Relaxed structures from a DFT study of an adlayer of Cp on Si-terminated IrSi(011) (axes b < a < c)

They can include metastable forms and reference structures, such as a clean host or a free molecule. Learned potentials proposed many of the starting structures, and made any amorphous part.

A slab (C5H5Ir48Si48), relaxed in rev-vdW-DF2 with the first 48 atoms held:
106
Lattice="13.176 0 0 -5.5698 11.9409 0 0 0 25" pbc="T T F"
Si 6.923 2.416 6
Si -0.296 2.818 6
Si 2.237 5.401 6
Si 8.194 5.803 6
Si -2.449 8.386 6
Si 3.507 8.788 6
Si 6.04 11.371 6
Si -1.179 11.774 6
Ir 0.398 0.6 6.788
Ir 4.62 2.107 6.788
Ir 8.888 3.585 6.788
Ir -0.066 5.092 6.788
Ir 4.201 6.571 6.788
Ir 8.423 8.078 6.788
Ir -0.485 9.556 6.788
Ir 3.737 11.063 6.788
Ir 6.696 0.194 7.05
Ir 10.963 1.672 7.05
Ir 2.009 3.179 7.05
Ir 6.277 4.657 7.05
Ir -2.677 6.164 7.05
Ir 1.59 7.643 7.05
Ir 5.812 9.15 7.05
Ir -3.096 10.628 7.05
Si 2.703 0.961 7.837
Si 8.66 1.364 7.837
Si 11.193 3.947 7.837
Si 3.973 4.349 7.837
Si 6.506 6.932 7.837
Si -0.713 7.334 7.837
Si 1.82 9.917 7.837
Si 7.777 10.319 7.837
Si 12.434 0.724 8.916
Si 5.215 1.126 8.916
Si 7.747 3.709 8.916
Si 0.528 4.111 8.916
Si 3.061 6.694 8.916
Si 9.018 7.096 8.916
Si -1.625 9.68 8.916
Si 4.331 10.082 8.916
Ir 10.131 0.415 9.704
Ir 1.222 1.894 9.704
Ir 5.444 3.401 9.704
Ir 9.712 4.879 9.704
Ir 0.758 6.386 9.704
Ir 5.025 7.864 9.704
Ir -3.929 9.371 9.704
Ir 0.339 10.849 9.704
Ir 7.523 1.499 9.912
Ir -1.379 2.966 9.9
Ir 2.834 4.489 9.905
Ir 7.118 5.961 9.905
Ir -1.85 7.477 9.942
Ir 2.433 8.946 9.901
Ir 6.639 10.457 9.911
Ir -2.259 11.929 9.908
Si 3.515 2.267 10.735
Si 9.507 2.653 10.734
Si -1.185 5.262 10.724
Si 4.815 5.639 10.726
Si 7.312 8.238 10.735
Si 0.166 8.611 10.709
Si -4.552 11.601 10.737
Si 2.627 11.225 10.752
Si 0.096 2.108 11.87
Si 6.135 2.47 11.879
Si 8.636 5.087 11.911
Si 1.411 5.488 11.909
Si 3.906 8.108 11.881
Si -3.256 8.452 11.862
Si -0.772 11.095 11.883
Si 5.246 11.431 11.888
Ir 6.292 4.821 12.549
Ir 6.842 0.264 12.606
Ir 10.96 1.828 12.553
Ir 2.15 3.26 12.55
Ir -2.548 6.255 12.633
Ir 1.602 7.805 12.569
Ir 5.962 9.223 12.591
Ir -3.08 10.79 12.579
Ir -0.514 4.291 12.704
Ir -1.012 8.818 12.701
Ir 4.19 1.338 12.806
Ir 8.364 2.861 12.766
Ir 3.675 5.852 12.787
Ir 7.99 7.299 12.793
Ir 3.309 10.289 12.808
Ir 7.49 11.821 12.799
Si 9.1 0.634 13.424
Si 1.859 1.047 13.401
Si 4.407 3.624 13.392
Si 5.654 7.004 13.403
Si 8.212 9.583 13.406
Si 0.954 9.969 13.412
Si 10.369 3.991 13.588
Si -0.264 6.584 13.577
C -2.501 6.223 14.854
H -3.236 6.986 15.139
C 10.347 4.799 15.341
C -1.063 6.515 15.342
H 9.358 4.683 15.813
H -0.937 7.493 15.835
C -1.657 4.39 16.16
C -0.686 5.327 16.154
H -1.584 3.417 16.647
H 0.286 5.226 16.639

A slab (C5H5Ir48Si48), relaxed in rev-vdW-DF2 with the first 48 atoms held:
106
Lattice="13.176 0 0 -5.5698 11.9409 0 0 0 25" pbc="T T F"
Si 6.923 2.416 6
Si -0.296 2.818 6
Si 2.237 5.401 6
Si 8.194 5.803 6
Si -2.449 8.386 6
Si 3.507 8.788 6
Si 6.04 11.371 6
Si -1.179 11.774 6
Ir 0.398 0.6 6.788
Ir 4.62 2.107 6.788
Ir 8.888 3.585 6.788
Ir -0.066 5.092 6.788
Ir 4.201 6.571 6.788
Ir 8.423 8.078 6.788
Ir -0.485 9.556 6.788
Ir 3.737 11.063 6.788
Ir 6.696 0.194 7.05
Ir 10.963 1.672 7.05
Ir 2.009 3.179 7.05
Ir 6.277 4.657 7.05
Ir -2.677 6.164 7.05
Ir 1.59 7.643 7.05
Ir 5.812 9.15 7.05
Ir -3.096 10.628 7.05
Si 2.703 0.961 7.837
Si 8.66 1.364 7.837
Si 11.193 3.947 7.837
Si 3.973 4.349 7.837
Si 6.506 6.932 7.837
Si -0.713 7.334 7.837
Si 1.82 9.917 7.837
Si 7.777 10.319 7.837
Si 12.434 0.724 8.916
Si 5.215 1.126 8.916
Si 7.747 3.709 8.916
Si 0.528 4.111 8.916
Si 3.061 6.694 8.916
Si 9.018 7.096 8.916
Si -1.625 9.68 8.916
Si 4.331 10.082 8.916
Ir 10.131 0.415 9.704
Ir 1.222 1.894 9.704
Ir 5.444 3.401 9.704
Ir 9.712 4.879 9.704
Ir 0.758 6.386 9.704
Ir 5.025 7.864 9.704
Ir -3.929 9.371 9.704
Ir 0.339 10.849 9.704
Ir 7.523 1.506 9.943
Ir -1.37 2.975 9.901
Ir 2.836 4.486 9.911
Ir 7.114 5.959 9.908
Ir -1.85 7.469 9.912
Ir 2.424 8.937 9.9
Ir 6.638 10.46 9.905
Ir -2.255 11.931 9.905
Si 3.51 2.267 10.736
Si 9.538 2.64 10.711
Si 4.821 5.631 10.737
Si 7.318 8.238 10.735
Si 0.134 8.624 10.733
Si 2.617 11.233 10.725
Si -4.558 11.609 10.726
Si -1.176 5.254 10.752
Si 0.104 2.137 11.882
Si 6.119 2.481 11.863
Si 8.601 5.124 11.883
Si 1.444 5.46 11.887
Si 3.9 8.078 11.87
Si -3.238 8.44 11.879
Si -0.735 11.059 11.912
Si 5.215 11.458 11.909
Ir 5.954 9.23 12.55
Ir -3.08 10.791 12.549
Ir 6.827 0.285 12.638
Ir 10.976 1.835 12.57
Ir 2.16 3.253 12.592
Ir 6.293 4.819 12.579
Ir -2.53 6.234 12.605
Ir 1.588 7.797 12.551
Ir 8.362 2.847 12.704
Ir 3.29 10.26 12.703
Ir 4.188 1.328 12.795
Ir -0.493 4.318 12.808
Ir 3.688 5.85 12.799
Ir 7.994 7.308 12.806
Ir -1.009 8.831 12.765
Ir 7.479 11.822 12.787
Si 1.851 1.033 13.404
Si 4.41 3.612 13.407
Si 10.328 3.998 13.412
Si -0.272 6.604 13.424
Si 5.663 7.017 13.401
Si 8.211 9.594 13.392
Si 9.112 0.612 13.577
Si 0.996 9.96 13.585
C 6.88 0.245 14.859
H 6.149 1.009 15.149
C 8.32 0.53 15.344
C 0.979 10.761 15.341
H 8.451 1.504 15.845
H -0.009 10.645 15.816
C 3.128 11.275 16.145
C 2.154 10.342 16.15
H 2.226 9.365 16.63
H 4.103 11.166 16.622

A slab (C5H5Ir48Si48), relaxed in rev-vdW-DF2 with the first 48 atoms held:
106
Lattice="13.176 0 0 -5.5698 11.9409 0 0 0 25" pbc="T T F"
Si 6.923 2.416 6
Si -0.296 2.818 6
Si 2.237 5.401 6
Si 8.194 5.803 6
Si -2.449 8.386 6
Si 3.507 8.788 6
Si 6.04 11.371 6
Si -1.179 11.774 6
Ir 0.398 0.6 6.788
Ir 4.62 2.107 6.788
Ir 8.888 3.585 6.788
Ir -0.066 5.092 6.788
Ir 4.201 6.571 6.788
Ir 8.423 8.078 6.788
Ir -0.485 9.556 6.788
Ir 3.737 11.063 6.788
Ir 6.696 0.194 7.05
Ir 10.963 1.672 7.05
Ir 2.009 3.179 7.05
Ir 6.277 4.657 7.05
Ir -2.677 6.164 7.05
Ir 1.59 7.643 7.05
Ir 5.812 9.15 7.05
Ir -3.096 10.628 7.05
Si 2.703 0.961 7.837
Si 8.66 1.364 7.837
Si 11.193 3.947 7.837
Si 3.973 4.349 7.837
Si 6.506 6.932 7.837
Si -0.713 7.334 7.837
Si 1.82 9.917 7.837
Si 7.777 10.319 7.837
Si 12.434 0.724 8.916
Si 5.215 1.126 8.916
Si 7.747 3.709 8.916
Si 0.528 4.111 8.916
Si 3.061 6.694 8.916
Si 9.018 7.096 8.916
Si -1.625 9.68 8.916
Si 4.331 10.082 8.916
Ir 10.131 0.415 9.704
Ir 1.222 1.894 9.704
Ir 5.444 3.401 9.704
Ir 9.712 4.879 9.704
Ir 0.758 6.386 9.704
Ir 5.025 7.864 9.704
Ir -3.929 9.371 9.704
Ir 0.339 10.849 9.704
Ir 7.519 1.502 9.907
Ir -1.376 2.968 9.904
Ir 2.837 4.491 9.904
Ir 7.108 5.959 9.911
Ir -1.854 7.469 9.906
Ir 2.423 8.94 9.911
Ir -2.244 11.932 9.88
Ir 6.652 10.484 9.953
Si 3.511 2.27 10.714
Si 9.495 2.655 10.729
Si -1.175 5.25 10.723
Si 4.819 5.627 10.748
Si 7.328 8.229 10.742
Si 0.127 8.614 10.727
Si 2.611 11.224 10.726
Si -4.513 11.606 10.684
Si 0.1 2.052 11.916
Si 6.115 2.478 11.885
Si 8.564 5.104 11.886
Si 1.435 5.443 11.877
Si 3.869 8.061 11.883
Si -3.293 8.434 11.914
Si -0.8 11.049 11.862
Si 5.167 11.387 11.856
Ir 10.936 1.805 12.546
Ir 2.132 3.209 12.527
Ir 5.92 9.162 12.509
Ir -3.129 10.775 12.455
Ir 6.815 0.254 12.568
Ir 6.263 4.808 12.598
Ir -2.543 6.217 12.561
Ir 1.571 7.783 12.581
Ir 4.167 1.29 12.744
Ir 7.374 11.704 12.696
Ir 8.348 2.855 12.79
Ir -0.505 4.275 12.768
Ir 3.658 5.824 12.796
Ir 7.98 7.295 12.809
Ir -1.036 8.811 12.771
Ir 3.269 10.262 12.784
Si 9.056 0.61 13.405
Si 4.364 3.568 13.404
Si 10.337 4.004 13.387
Si -0.299 6.563 13.401
Si 5.635 6.998 13.437
Si 0.932 9.977 13.408
Si 1.879 0.95 13.522
Si 8.205 9.58 13.59
C 7.612 11.818 14.908
H 12.179 0.255 15.142
C 1.177 0.747 15.327
C 7.945 10.401 15.367
H 0.93 1.736 15.741
H 7.108 9.86 15.836
C -3.518 11.803 16.136
C -3.98 10.533 16.151
H 2.982 0.201 16.592
H -3.477 9.685 16.617

A slab (C5H5Ir48Si48), relaxed in rev-vdW-DF2 with the first 48 atoms held:
106
Lattice="13.176 0 0 -5.5698 11.9409 0 0 0 25" pbc="T T F"
Si 6.923 2.416 6
Si -0.296 2.818 6
Si 2.237 5.401 6
Si 8.194 5.803 6
Si -2.449 8.386 6
Si 3.507 8.788 6
Si 6.04 11.371 6
Si -1.179 11.774 6
Ir 0.398 0.6 6.788
Ir 4.62 2.107 6.788
Ir 8.888 3.585 6.788
Ir -0.066 5.092 6.788
Ir 4.201 6.571 6.788
Ir 8.423 8.078 6.788
Ir -0.485 9.556 6.788
Ir 3.737 11.063 6.788
Ir 6.696 0.194 7.05
Ir 10.963 1.672 7.05
Ir 2.009 3.179 7.05
Ir 6.277 4.657 7.05
Ir -2.677 6.164 7.05
Ir 1.59 7.643 7.05
Ir 5.812 9.15 7.05
Ir -3.096 10.628 7.05
Si 2.703 0.961 7.837
Si 8.66 1.364 7.837
Si 11.193 3.947 7.837
Si 3.973 4.349 7.837
Si 6.506 6.932 7.837
Si -0.713 7.334 7.837
Si 1.82 9.917 7.837
Si 7.777 10.319 7.837
Si 12.434 0.724 8.916
Si 5.215 1.126 8.916
Si 7.747 3.709 8.916
Si 0.528 4.111 8.916
Si 3.061 6.694 8.916
Si 9.018 7.096 8.916
Si -1.625 9.68 8.916
Si 4.331 10.082 8.916
Ir 10.131 0.415 9.704
Ir 1.222 1.894 9.704
Ir 5.444 3.401 9.704
Ir 9.712 4.879 9.704
Ir 0.758 6.386 9.704
Ir 5.025 7.864 9.704
Ir -3.929 9.371 9.704
Ir 0.339 10.849 9.704
Ir 7.516 1.497 9.9
Ir -1.374 2.977 9.942
Ir 2.835 4.488 9.908
Ir 7.115 5.959 9.905
Ir -1.853 7.479 9.901
Ir 2.423 8.944 9.912
Ir 6.638 10.463 9.905
Ir -2.261 11.93 9.911
Si 3.507 2.271 10.738
Si 9.515 2.643 10.725
Si -1.197 5.283 10.71
Si 4.814 5.637 10.735
Si 7.319 8.24 10.727
Si 2.631 11.23 10.734
Si -4.557 11.602 10.736
Si 0.131 8.618 10.752
Si 0.105 2.117 11.862
Si 6.115 2.472 11.87
Si 8.622 5.093 11.908
Si 1.45 5.484 11.883
Si 3.891 8.098 11.879
Si -3.234 8.462 11.882
Si -0.789 11.081 11.887
Si 5.205 11.473 11.912
Ir 6.838 0.259 12.553
Ir 10.991 1.83 12.636
Ir 2.15 3.264 12.579
Ir 6.291 4.821 12.551
Ir -2.534 6.245 12.57
Ir 1.592 7.807 12.606
Ir 5.954 9.235 12.55
Ir -3.092 10.796 12.592
Ir 8.351 2.843 12.704
Ir -0.512 4.305 12.703
Ir 4.186 1.338 12.8
Ir 3.687 5.858 12.806
Ir 7.995 7.299 12.787
Ir -1.005 8.843 12.808
Ir 3.302 10.284 12.767
Ir 7.482 11.822 12.796
Si 1.853 1.047 13.407
Si 4.408 3.622 13.401
Si -0.3 6.573 13.412
Si 5.667 7.021 13.393
Si 8.203 9.579 13.404
Si 0.973 10.01 13.424
Si 9.047 0.637 13.588
Si 10.322 4.04 13.577
C 10.936 1.861 14.857
H 11.937 1.517 15.145
C 9.783 0.961 15.342
C 10.591 3.287 15.343
H 10.095 0.016 15.815
H -1.753 3.815 15.838
C 8.915 1.851 16.159
C 9.354 3.127 16.153
H 8.001 1.506 16.645
H 8.85 3.965 16.637

A slab (C10H10Ir48Si48), relaxed in rev-vdW-DF2 with the first 48 atoms held:
116
Lattice="13.176 0 0 -5.5698 11.9409 0 0 0 25" pbc="T T F"
Si 6.923 2.416 6
Si -0.296 2.818 6
Si 2.237 5.401 6
Si 8.194 5.803 6
Si -2.449 8.386 6
Si 3.507 8.788 6
Si 6.04 11.371 6
Si -1.179 11.774 6
Ir 0.398 0.6 6.788
Ir 4.62 2.107 6.788
Ir 8.888 3.585 6.788
Ir -0.066 5.092 6.788
Ir 4.201 6.571 6.788
Ir 8.423 8.078 6.788
Ir -0.485 9.556 6.788
Ir 3.737 11.063 6.788
Ir 6.696 0.194 7.05
Ir 10.963 1.672 7.05
Ir 2.009 3.179 7.05
Ir 6.277 4.657 7.05
Ir -2.677 6.164 7.05
Ir 1.59 7.643 7.05
Ir 5.812 9.15 7.05
Ir -3.096 10.628 7.05
Si 2.703 0.961 7.837
Si 8.66 1.364 7.837
Si 11.193 3.947 7.837
Si 3.973 4.349 7.837
Si 6.506 6.932 7.837
Si -0.713 7.334 7.837
Si 1.82 9.917 7.837
Si 7.777 10.319 7.837
Si 12.434 0.724 8.916
Si 5.215 1.126 8.916
Si 7.747 3.709 8.916
Si 0.528 4.111 8.916
Si 3.061 6.694 8.916
Si 9.018 7.096 8.916
Si -1.625 9.68 8.916
Si 4.331 10.082 8.916
Ir 10.131 0.415 9.704
Ir 1.222 1.894 9.704
Ir 5.444 3.401 9.704
Ir 9.712 4.879 9.704
Ir 0.758 6.386 9.704
Ir 5.025 7.864 9.704
Ir -3.929 9.371 9.704
Ir 0.339 10.849 9.704
Ir 7.519 1.495 9.91
Ir -1.379 2.961 9.896
Ir 2.832 4.483 9.905
Ir 7.114 5.946 9.894
Ir -1.855 7.474 9.934
Ir 2.436 8.942 9.895
Ir 6.635 10.456 9.94
Ir -2.254 11.925 9.896
Si 3.511 2.261 10.734
Si 9.508 2.644 10.721
Si -1.185 5.257 10.708
Si 4.817 5.636 10.713
Si 7.301 8.24 10.708
Si 0.159 8.611 10.684
Si 2.621 11.217 10.735
Si -4.522 11.59 10.696
Si 0.081 2.075 11.871
Si 6.106 2.424 11.882
Si 8.607 5.03 11.9
Si 1.391 5.435 11.907
Si 3.926 8.037 11.91
Si -3.311 8.431 11.886
Si -0.796 11.062 11.881
Si 5.206 11.39 11.862
Ir 10.943 1.783 12.533
Ir 2.126 3.211 12.548
Ir 6.259 4.772 12.511
Ir 1.584 7.763 12.519
Ir -3.103 10.749 12.546
Ir 6.822 0.219 12.592
Ir -2.578 6.216 12.581
Ir 5.92 9.195 12.616
Ir 8.344 2.81 12.745
Ir -0.541 4.255 12.686
Ir 3.65 5.801 12.739
Ir 7.945 7.234 12.68
Ir -1.039 8.775 12.668
Ir 7.458 11.754 12.683
Ir 4.164 1.301 12.796
Ir 3.279 10.244 12.78
Si 9.08 0.588 13.415
Si 1.815 0.972 13.395
Si 4.39 3.587 13.397
Si 0.926 9.916 13.394
Si 10.347 3.952 13.567
Si -0.291 6.551 13.551
Si 5.657 6.922 13.575
Si 8.2 9.521 13.57
C -2.541 6.206 14.8
C 5.963 9.161 14.829
H 9.892 6.965 15.072
H 5.223 9.915 15.123
C 10.303 4.788 15.305
C -1.11 6.509 15.307
C 5.642 7.733 15.323
C 7.397 9.468 15.332
H 9.304 4.682 15.759
H -0.994 7.498 15.782
H 4.65 7.622 15.79
H 7.507 10.458 15.807
C -1.718 4.402 16.161
C -0.75 5.341 16.156
C 6.799 7.355 16.183
C 7.755 8.306 16.192
H 11.524 3.441 16.672
H 0.211 5.254 16.665
H 6.863 6.399 16.705
H 8.7 8.239 16.733

A slab (C10H10Ir48Si48), relaxed in rev-vdW-DF2 with the first 48 atoms held:
116
Lattice="13.176 0 0 -5.5698 11.9409 0 0 0 25" pbc="T T F"
Si 6.923 2.416 6
Si -0.296 2.818 6
Si 2.237 5.401 6
Si 8.194 5.803 6
Si -2.449 8.386 6
Si 3.507 8.788 6
Si 6.04 11.371 6
Si -1.179 11.774 6
Ir 0.398 0.6 6.788
Ir 4.62 2.107 6.788
Ir 8.888 3.585 6.788
Ir -0.066 5.092 6.788
Ir 4.201 6.571 6.788
Ir 8.423 8.078 6.788
Ir -0.485 9.556 6.788
Ir 3.737 11.063 6.788
Ir 6.696 0.194 7.05
Ir 10.963 1.672 7.05
Ir 2.009 3.179 7.05
Ir 6.277 4.657 7.05
Ir -2.677 6.164 7.05
Ir 1.59 7.643 7.05
Ir 5.812 9.15 7.05
Ir -3.096 10.628 7.05
Si 2.703 0.961 7.837
Si 8.66 1.364 7.837
Si 11.193 3.947 7.837
Si 3.973 4.349 7.837
Si 6.506 6.932 7.837
Si -0.713 7.334 7.837
Si 1.82 9.917 7.837
Si 7.777 10.319 7.837
Si 12.434 0.724 8.916
Si 5.215 1.126 8.916
Si 7.747 3.709 8.916
Si 0.528 4.111 8.916
Si 3.061 6.694 8.916
Si 9.018 7.096 8.916
Si -1.625 9.68 8.916
Si 4.331 10.082 8.916
Ir 10.131 0.415 9.704
Ir 1.222 1.894 9.704
Ir 5.444 3.401 9.704
Ir 9.712 4.879 9.704
Ir 0.758 6.386 9.704
Ir 5.025 7.864 9.704
Ir -3.929 9.371 9.704
Ir 0.339 10.849 9.704
Ir 7.522 1.499 9.94
Ir -1.375 2.962 9.891
Ir 2.834 4.488 9.905
Ir 7.117 5.957 9.903
Ir -1.851 7.469 9.94
Ir 2.428 8.933 9.891
Ir 6.637 10.458 9.905
Ir -2.256 11.927 9.903
Si 3.511 2.263 10.721
Si 9.537 2.639 10.709
Si -1.186 5.256 10.728
Si 4.817 5.631 10.72
Si 7.314 8.234 10.721
Si 0.164 8.609 10.708
Si 2.617 11.227 10.728
Si -4.556 11.602 10.72
Si 0.077 2.093 11.867
Si 6.111 2.452 11.857
Si 8.626 5.075 11.908
Si 1.394 5.461 11.913
Si 3.881 8.063 11.867
Si -3.263 8.422 11.857
Si -0.747 11.046 11.907
Si 5.197 11.431 11.913
Ir 10.947 1.806 12.547
Ir 2.134 3.235 12.543
Ir 6.285 4.796 12.543
Ir 1.575 7.777 12.547
Ir 5.937 9.205 12.543
Ir -3.088 10.766 12.543
Ir 6.804 0.258 12.638
Ir -2.569 6.228 12.638
Ir 8.348 2.82 12.687
Ir -0.531 4.274 12.709
Ir -1.025 8.79 12.686
Ir 3.272 10.244 12.709
Ir 4.168 1.314 12.787
Ir 3.664 5.823 12.778
Ir 7.971 7.284 12.787
Ir 7.467 11.793 12.778
Si 1.836 1.016 13.388
Si 4.393 3.596 13.38
Si 5.639 6.987 13.388
Si 8.196 9.566 13.381
Si 9.103 0.598 13.583
Si 10.334 3.942 13.581
Si -0.27 6.569 13.583
Si 0.961 9.912 13.581
C 6.839 0.22 14.846
C -2.533 6.19 14.847
H 6.104 0.978 15.144
H 9.906 6.947 15.144
C 8.278 0.515 15.337
C 10.315 4.762 15.33
C -1.095 6.486 15.337
C 0.941 10.733 15.329
H 9.334 4.649 15.819
H -0.041 10.622 15.817
H 8.394 1.484 15.851
H -0.98 7.456 15.85
C -1.678 4.348 16.134
C -0.71 5.288 16.131
C 2.123 10.319 16.134
C 3.092 11.257 16.132
H 11.582 3.368 16.607
H 0.268 5.179 16.604
H 2.204 9.339 16.608
H 4.069 11.148 16.605

A slab (C10H10Ir48Si48), relaxed in rev-vdW-DF2 with the first 48 atoms held:
116
Lattice="13.176 0 0 -5.5698 11.9409 0 0 0 25" pbc="T T F"
Si 6.923 2.416 6
Si -0.296 2.818 6
Si 2.237 5.401 6
Si 8.194 5.803 6
Si -2.449 8.386 6
Si 3.507 8.788 6
Si 6.04 11.371 6
Si -1.179 11.774 6
Ir 0.398 0.6 6.788
Ir 4.62 2.107 6.788
Ir 8.888 3.585 6.788
Ir -0.066 5.092 6.788
Ir 4.201 6.571 6.788
Ir 8.423 8.078 6.788
Ir -0.485 9.556 6.788
Ir 3.737 11.063 6.788
Ir 6.696 0.194 7.05
Ir 10.963 1.672 7.05
Ir 2.009 3.179 7.05
Ir 6.277 4.657 7.05
Ir -2.677 6.164 7.05
Ir 1.59 7.643 7.05
Ir 5.812 9.15 7.05
Ir -3.096 10.628 7.05
Si 2.703 0.961 7.837
Si 8.66 1.364 7.837
Si 11.193 3.947 7.837
Si 3.973 4.349 7.837
Si 6.506 6.932 7.837
Si -0.713 7.334 7.837
Si 1.82 9.917 7.837
Si 7.777 10.319 7.837
Si 12.434 0.724 8.916
Si 5.215 1.126 8.916
Si 7.747 3.709 8.916
Si 0.528 4.111 8.916
Si 3.061 6.694 8.916
Si 9.018 7.096 8.916
Si -1.625 9.68 8.916
Si 4.331 10.082 8.916
Ir 10.131 0.415 9.704
Ir 1.222 1.894 9.704
Ir 5.444 3.401 9.704
Ir 9.712 4.879 9.704
Ir 0.758 6.386 9.704
Ir 5.025 7.864 9.704
Ir -3.929 9.371 9.704
Ir 0.339 10.849 9.704
Ir 7.515 1.506 9.894
Ir -1.375 2.97 9.906
Ir 2.83 4.491 9.937
Ir 7.117 5.957 9.899
Ir -1.862 7.462 9.898
Ir 2.429 8.942 9.938
Ir 6.634 10.451 9.907
Ir -2.261 11.917 9.894
Si 3.5 2.274 10.706
Si 9.499 2.647 10.728
Si -1.177 5.253 10.718
Si 4.844 5.622 10.693
Si 7.305 8.236 10.739
Si 0.142 8.606 10.71
Si 2.607 11.247 10.692
Si -4.557 11.605 10.717
Si 0.116 2.06 11.908
Si 6.082 2.465 11.906
Si 8.563 5.078 11.883
Si 1.367 5.459 11.89
Si 3.895 8.055 11.863
Si -3.285 8.394 11.872
Si -0.78 11.003 11.898
Si 5.232 11.401 11.878
Ir 6.81 0.238 12.522
Ir 6.258 4.782 12.546
Ir -2.554 6.183 12.542
Ir -3.115 10.738 12.508
Ir 10.95 1.795 12.553
Ir 2.114 3.237 12.598
Ir 1.6 7.757 12.614
Ir 5.929 9.185 12.582
Ir 4.15 1.262 12.676
Ir -0.531 4.266 12.74
Ir 3.648 5.787 12.681
Ir -1.041 8.763 12.683
Ir 3.266 10.24 12.685
Ir 7.464 11.773 12.749
Ir 8.341 2.828 12.778
Ir 7.963 7.268 12.79
Si 9.05 0.569 13.382
Si 10.318 3.988 13.409
Si 5.612 6.942 13.402
Si 8.194 9.552 13.405
Si 1.866 0.963 13.561
Si 4.399 3.549 13.559
Si -0.346 6.558 13.577
Si 0.93 9.972 13.553
C 2.155 3.196 14.819
C 1.55 7.801 14.833
H 1.413 3.948 15.113
H 2.551 7.462 15.127
C 1.834 1.769 15.311
C 3.59 3.497 15.318
C 0.396 6.902 15.325
C 1.203 9.231 15.319
H 0.84 1.65 15.771
H 3.709 4.483 15.8
H 0.714 5.97 15.822
H 2.036 9.759 15.813
C -0.472 7.796 16.14
C -0.032 9.071 16.133
C 2.996 1.381 16.156
C 3.959 2.324 16.157
H -1.387 7.453 16.625
H -0.536 9.91 16.614
H 3.065 0.414 16.659
H 4.923 2.237 16.66

A slab (C10H10Ir48Si48), relaxed in rev-vdW-DF2 with the first 48 atoms held:
116
Lattice="13.176 0 0 -5.5698 11.9409 0 0 0 25" pbc="T T F"
Si 6.923 2.416 6
Si -0.296 2.818 6
Si 2.237 5.401 6
Si 8.194 5.803 6
Si -2.449 8.386 6
Si 3.507 8.788 6
Si 6.04 11.371 6
Si -1.179 11.774 6
Ir 0.398 0.6 6.788
Ir 4.62 2.107 6.788
Ir 8.888 3.585 6.788
Ir -0.066 5.092 6.788
Ir 4.201 6.571 6.788
Ir 8.423 8.078 6.788
Ir -0.485 9.556 6.788
Ir 3.737 11.063 6.788
Ir 6.696 0.194 7.05
Ir 10.963 1.672 7.05
Ir 2.009 3.179 7.05
Ir 6.277 4.657 7.05
Ir -2.677 6.164 7.05
Ir 1.59 7.643 7.05
Ir 5.812 9.15 7.05
Ir -3.096 10.628 7.05
Si 2.703 0.961 7.837
Si 8.66 1.364 7.837
Si 11.193 3.947 7.837
Si 3.973 4.349 7.837
Si 6.506 6.932 7.837
Si -0.713 7.334 7.837
Si 1.82 9.917 7.837
Si 7.777 10.319 7.837
Si 12.434 0.724 8.916
Si 5.215 1.126 8.916
Si 7.747 3.709 8.916
Si 0.528 4.111 8.916
Si 3.061 6.694 8.916
Si 9.018 7.096 8.916
Si -1.625 9.68 8.916
Si 4.331 10.082 8.916
Ir 10.131 0.415 9.704
Ir 1.222 1.894 9.704
Ir 5.444 3.401 9.704
Ir 9.712 4.879 9.704
Ir 0.758 6.386 9.704
Ir 5.025 7.864 9.704
Ir -3.929 9.371 9.704
Ir 0.339 10.849 9.704
Ir 7.516 1.496 9.906
Ir 11.796 2.955 9.891
Ir 2.832 4.489 9.898
Ir 7.113 5.956 9.904
Ir -1.86 7.467 9.936
Ir 2.428 8.937 9.899
Ir 6.647 10.476 9.949
Ir -2.246 11.925 9.877
Si 3.511 2.264 10.7
Si 9.499 2.654 10.713
Si -1.188 5.252 10.704
Si 4.814 5.626 10.726
Si 7.323 8.223 10.725
Si 0.153 8.606 10.684
Si 2.607 11.219 10.728
Si -4.516 11.6 10.676
Si 0.076 2.001 11.908
Si 6.097 2.431 11.881
Si 8.594 5.043 11.913
Si 1.382 5.424 11.905
Si 3.852 8.035 11.88
Si -3.324 8.402 11.893
Si -0.81 11.025 11.864
Si 5.148 11.347 11.856
Ir -3.14 10.742 12.439
Ir 10.91 1.761 12.504
Ir 2.107 3.181 12.485
Ir 6.252 4.774 12.548
Ir 1.553 7.748 12.536
Ir 5.905 9.124 12.497
Ir 6.796 0.212 12.57
Ir -2.577 6.199 12.605
Ir 4.145 1.263 12.735
Ir 8.326 2.808 12.737
Ir -0.545 4.216 12.664
Ir -1.061 8.757 12.661
Ir 7.36 11.662 12.685
Ir 3.634 5.787 12.77
Ir 7.955 7.256 12.781
Ir 3.249 10.229 12.776
Si 9.046 0.58 13.408
Si 4.346 3.543 13.377
Si 5.611 6.955 13.424
Si 0.896 9.91 13.399
Si 1.861 0.923 13.508
Si 10.343 3.925 13.558
Si -0.297 6.514 13.557
Si 8.187 9.541 13.583
C -2.533 6.159 14.824
C 7.595 11.778 14.887
H 12.161 0.206 15.133
H 9.908 6.919 15.12
C 1.153 0.722 15.307
C 10.314 4.732 15.31
C -1.095 6.45 15.319
C 7.941 10.363 15.357
H 0.892 1.709 15.719
H 9.32 4.617 15.772
H -0.971 7.431 15.806
H 7.107 9.825 15.838
C -1.7 4.333 16.149
C -0.73 5.269 16.148
C -3.986 10.515 16.144
C -3.538 11.789 16.125
H 2.958 0.197 16.583
H 0.235 5.174 16.648
H -3.473 9.677 16.619
H 11.54 3.365 16.652
